Relaxed point defects in Ca2Bi10O17 (P1)

Each is one defect in a periodic cell, named by the atoms that it adds and removes. Nearby atoms may have rearranged, and its site needn't be the most stable one. Unless it was free, the lattice is the bulk crystal's, which may come from another functional.

One interstitial Na atom (Bi30Ca6NaO51, charge +1), loosely relaxed in r2SCAN+rVV10:
88
Lattice="9.9387 -5.7323 0.0359 2.6746 6.1172 9.3609 0.6345 -8.1273 9.5864" pbc="T T T"
O 1.834 -1.269 0.835
O 6.97 -4.105 0.886
O 9.719 -5.037 2.19
Bi 7.613 -4.212 2.87
Bi 1.538 -1.023 2.94
Bi 3.586 -4.191 3.196
Bi 5.421 -0.997 3.343
O 5.837 -3.02 3.491
O 3.462 -1.651 3.757
O 1.296 -1.107 5.905
Bi 8.01 -2.401 5.995
O 8.974 -7.932 6.135
Bi 5.625 -6.031 6.086
Bi 0.801 -3.39 6.112
O 6.182 -1.299 6.127
Bi 2.996 0.305 6.067
O 6.52 -3.995 6.542
O 8.617 -0.268 6.486
Bi 6.835 0.936 6.534
Bi 2.314 3.632 6.476
Bi 4.591 -2.758 6.636
O 4.119 2.51 6.563
Bi 7.297 -9.15 6.705
Bi 9.502 -5.751 6.664
Bi 2.242 -6.763 6.771
O 11.329 -4.322 6.989
O 3.935 -5.208 7.12
O 6.784 -6.962 7.531
O 3.576 -0.89 7.631
O 8.663 -2.774 7.984
Na 10.023 -0.955 8.119
O 1.264 -3.626 8.158
O 6.15 0.802 8.465
O 2.219 3.776 8.537
O 5.066 -2.876 8.64
O 7.821 -9.368 8.685
O 9.592 -6.028 8.7
O 2.181 -6.878 8.824
Bi 7.142 -3.702 9.277
Ca 3.515 -4.423 9.403
Ca 10.829 -3.71 9.385
Ca 12.417 0.209 9.412
Bi 4.781 2.761 9.359
Ca 6.16 -10.73 9.478
Bi 9.802 -10.443 9.605
Ca 4.802 -0.795 9.618
Ca 7.666 -7.26 9.667
Bi 11.425 -7.104 9.738
Bi 4.053 -7.835 9.852
Bi 8.23 0.265 9.996
O 2.738 0.614 10.061
O 5.254 -5.758 10.301
O 9.631 -8.457 10.443
O 6.914 -1.796 10.394
O 10.138 -0.881 10.401
O 8.905 -3.979 10.559
O 6.648 2.397 10.559
O 1.752 -4.788 10.701
O 3.324 -2.354 10.746
O 5.9 -8.851 10.836
O 10.813 -6.495 11.814
O 11.223 -3.363 11.775
O 5.085 0.114 11.847
O 3.333 -7.306 11.885
O 7.813 -6.509 11.873
O 4.183 2.734 11.934
O 7.94 0.28 12.099
Bi 2.932 0.935 12.138
O 9.333 -10.541 12.182
Bi 5.594 -5.813 12.376
Bi 10.645 -1.46 12.357
Bi 9.542 -8.165 12.55
Bi 1.664 -5.67 12.534
Bi 8.945 -4.687 12.458
Bi 6.816 -1.666 12.527
O 6.763 -4.005 12.565
O 3.84 -4.544 12.84
Bi 3.368 -2.512 12.826
O 8.84 -2.268 13.105
O 11.408 -8.978 13.349
Bi 10.828 -6.52 15.604
O 11.695 -4.45 15.662
Bi 6.334 -3.885 15.691
O 6.776 -1.683 15.7
O 4.474 -2.889 15.84
O 9.138 -5.709 16.668
O 11.997 -7.287 17.081
O 6.785 -4.062 17.761

One interstitial Na atom (Bi30Ca6NaO51, charge -1), loosely relaxed in r2SCAN+rVV10:
88
Lattice="9.9387 -5.7323 0.0359 2.6746 6.1172 9.3609 0.6345 -8.1273 9.5864" pbc="T T T"
O 7.189 -4.094 0.82
O 1.756 -1.197 0.888
O 9.8 -5.156 2.37
Bi 7.485 -4.354 2.863
Bi 1.566 -0.917 3.007
Bi 3.651 -4.221 3.093
O 8.639 -2.529 3.134
Bi 5.574 -1.049 3.187
O 5.74 -3.175 3.406
O 3.587 -1.549 3.818
Bi 3.625 0.694 5.094
O 8.987 -8.097 5.866
O 6.497 -1.46 5.868
Bi 5.617 -6.057 6.176
Bi 0.927 -3.306 6.195
Bi 8.372 -2.461 6.186
O 8.683 -0.245 6.265
O 3.911 2.546 6.442
Bi 4.749 -2.572 6.463
Bi 6.714 0.709 6.584
Bi 2.075 3.861 6.631
Bi 7.392 -9.354 6.655
Bi 9.614 -5.754 6.74
O 6.68 -4.044 6.731
O 1.43 -1.211 6.67
O 4.339 -0.385 6.864
O 3.881 -5.258 7.151
O 10.696 -3.969 7.289
O 6.639 -7.243 7.521
Na 2.639 0.712 7.785
O 1.291 -3.613 8.264
O 8.436 -2.299 8.318
O 4.921 -2.689 8.535
O 6.472 0.555 8.634
O 7.822 -9.461 8.685
O 9.346 -6.27 8.734
O 2.483 3.748 8.663
O 2.004 -6.898 8.766
Ca 3.372 -4.325 9.342
Bi 6.987 -3.655 9.26
Ca 6.12 -10.889 9.419
Bi 9.752 -10.551 9.416
Ca 10.606 -3.221 9.533
Ca 12.23 0.195 9.517
Bi 4.628 2.904 9.473
Ca 7.539 -7.385 9.655
Ca 4.807 -0.746 9.679
Bi 8.445 -0.187 9.685
Bi 3.98 -7.815 9.775
Bi 11.155 -7.151 9.807
O 2.679 0.607 10.006
O 5.162 -5.704 10.084
O 6.908 -1.752 10.418
O 9.532 -8.629 10.533
O 8.8 -4.101 10.494
O 10.353 -1.075 10.569
O 6.515 2.722 10.592
O 5.828 -8.82 10.692
O 1.628 -4.865 10.729
O 3.263 -2.337 10.76
O 10.619 -6.489 11.842
O 5.056 0.111 11.803
O 7.913 0.32 11.819
O 3.398 -7.303 11.863
O 7.738 -6.56 11.854
O 11.07 -3.514 11.939
O 4.011 2.754 11.871
Bi 2.916 0.904 12.095
Bi 5.564 -5.722 12.184
Bi 8.914 -4.763 12.407
O 6.721 -3.881 12.421
Bi 9.466 -8.263 12.641
Bi 6.882 -1.587 12.564
Bi 10.799 -1.558 12.594
Bi 11.51 -11.367 12.651
Bi 3.383 -2.495 12.836
O 3.807 -4.519 12.883
O 8.884 -2.169 13.212
O 11.4 -8.921 13.39
O 6.702 -1.709 15.594
Bi 10.82 -6.677 15.653
Bi 6.202 -3.955 15.652
O 4.386 -2.881 15.758
O 11.922 -4.581 15.99
Bi 4.881 -0.64 16.076
O 9.189 -5.76 16.66
O 11.918 -7.732 17.045
O 6.672 -4.065 17.715

One interstitial Na atom (Bi30Ca6NaO51, atomic moments summing to 0.8 μB), loosely relaxed in r2SCAN+rVV10:
88
Lattice="9.9387 -5.7323 0.0359 2.6746 6.1172 9.3609 0.6345 -8.1273 9.5864" pbc="T T T"
O 7.222 -4.132 0.775
O 1.757 -1.209 0.864
O 9.782 -5.164 2.353
Bi 7.519 -4.351 2.825
Bi 1.549 -0.955 2.967
Bi 3.651 -4.259 3.073
O 8.65 -2.527 3.084
Bi 5.563 -1.066 3.184
O 5.755 -3.147 3.306
O 3.584 -1.48 3.865
Bi 3.493 0.673 5.208
O 8.985 -8.082 5.905
O 6.48 -1.439 5.898
Bi 5.621 -6.056 6.171
Bi 0.936 -3.287 6.167
Bi 8.348 -2.451 6.175
O 8.709 -0.246 6.257
O 3.875 2.526 6.444
Bi 4.748 -2.598 6.468
O 1.439 -1.147 6.513
Bi 6.793 0.759 6.571
Bi 2.057 3.886 6.629
Bi 7.378 -9.317 6.666
Bi 9.59 -5.742 6.731
O 6.65 -4.037 6.705
O 4.274 -0.391 6.883
O 3.903 -5.276 7.179
O 10.734 -3.965 7.228
O 6.666 -7.206 7.529
Na 2.634 0.753 7.896
O 1.295 -3.569 8.242
O 8.446 -2.333 8.308
O 4.929 -2.695 8.54
O 6.482 0.54 8.597
O 7.813 -9.451 8.695
O 9.391 -6.226 8.741
O 2.456 3.743 8.658
O 2.045 -6.928 8.778
Bi 6.981 -3.667 9.263
Ca 6.128 -10.904 9.431
Bi 9.746 -10.52 9.393
Ca 3.387 -4.332 9.363
Bi 4.632 2.897 9.45
Ca 10.577 -3.239 9.518
Ca 12.217 0.202 9.5
Ca 7.561 -7.365 9.663
Ca 4.818 -0.747 9.677
Bi 8.451 -0.206 9.683
Bi 3.988 -7.816 9.78
Bi 11.177 -7.142 9.838
O 2.673 0.607 10.051
O 5.179 -5.707 10.181
O 6.9 -1.773 10.417
O 9.54 -8.607 10.525
O 8.775 -4.076 10.527
O 10.343 -1.093 10.567
O 6.503 2.695 10.575
O 5.852 -8.858 10.707
O 1.627 -4.866 10.714
O 3.273 -2.336 10.757
O 5.061 0.109 11.809
O 7.907 0.305 11.818
O 3.363 -7.314 11.851
O 7.722 -6.551 11.867
O 10.624 -6.491 11.861
O 4.022 2.762 11.874
O 11.07 -3.515 11.955
Bi 2.915 0.911 12.128
Bi 5.562 -5.756 12.26
Bi 8.895 -4.76 12.432
O 6.692 -3.922 12.491
Bi 9.479 -8.269 12.641
Bi 1.584 -5.646 12.59
Bi 6.874 -1.605 12.56
Bi 10.774 -1.554 12.596
O 3.796 -4.547 12.846
Bi 3.396 -2.514 12.827
O 8.867 -2.193 13.203
O 11.406 -8.935 13.375
Bi 10.849 -6.636 15.638
O 6.718 -1.727 15.602
Bi 6.217 -3.941 15.653
O 4.396 -2.891 15.757
O 11.901 -4.561 15.998
Bi 4.894 -0.652 16.084
O 9.175 -5.786 16.662
O 11.958 -7.68 17.018
O 6.675 -4.068 17.719
